Relaxed point defects in CuGaOS (P21/c)

Each is one defect in a periodic cell, named by the atoms that it adds and removes. Nearby atoms may have rearranged, and its site needn't be the most stable one. Unless it was free, the lattice is the bulk crystal's, which may come from another functional.

One S vacancy (Cu16Ga16O16S15), relaxed in r2SCAN:
63
Lattice="0 -10.5092 0 -8.5962 5.2546 5.447 -0.1547 21.0184 -11.7677" pbc="T T T"
Cu -0.396 13.867 -11.117
S -1.273 15.787 -10.306
S -1.31 10.577 -10.187
Cu -0.344 14.58 -8.66
Cu -0.333 9.313 -8.493
O -4.098 14.764 -8.381
O -4.16 20.038 -8.346
Ga -5.362 16.169 -8.181
Ga -5.372 21.493 -8.134
S -1.332 13.028 -7.368
S -1.48 7.749 -7.332
Ga -3.444 13.593 -7.109
Ga -3.639 8.303 -7.05
O -4.687 12.169 -6.885
O -4.819 17.356 -6.895
Cu -8.042 16.994 -6.238
Cu -8.449 22.408 -6.25
Cu -0.374 3.809 -5.767
Cu -0.509 9.079 -5.81
O -4.419 8.848 -5.415
O -4.104 14.156 -5.424
Ga -5.338 12.714 -5.188
Ga -5.756 17.82 -5.245
S -7.426 13.294 -4.766
S -1.409 0.052 -4.39
S -1.282 5.293 -4.337
Ga -3.453 4.874 -4.207
Ga -3.566 9.973 -4.23
O -4.692 6.285 -4.005
O -4.677 11.501 -3.959
Cu -7.883 17.599 -3.939
Cu -8.374 11.89 -3.27
Cu -0.3 -1.315 -2.952
Cu -0.149 4.009 -2.805
O -4.044 4.3 -2.473
O -4.08 9.523 -2.459
Ga -5.266 5.76 -2.278
Ga -5.27 10.993 -2.238
S -7.462 16.13 -2.191
S -7.366 10.382 -1.87
S -1.257 -2.719 -1.444
S -1.156 2.601 -1.313
Ga -3.377 -2.149 -1.212
Ga -3.326 3.119 -1.234
O -4.57 1.679 -1.021
O -4.594 6.908 -0.99
Cu -8.544 11.764 -0.453
Cu -8.534 6.484 -0.392
Cu -0.274 -1.359 0.098
O -4.02 -1.602 0.493
O -3.99 3.655 0.463
Ga -5.22 2.212 0.685
Ga -5.245 7.454 0.706
S -7.366 2.724 0.916
S -7.388 7.881 1.067
Ga -3.283 -5.684 1.703
Ga -3.309 -0.421 1.738
O -4.519 -4.253 1.924
O -4.552 1.025 1.937
Cu -8.275 1.343 2.486
Cu -8.436 6.563 2.619
S -7.304 5.051 3.916
S -7.31 -0.036 4.048
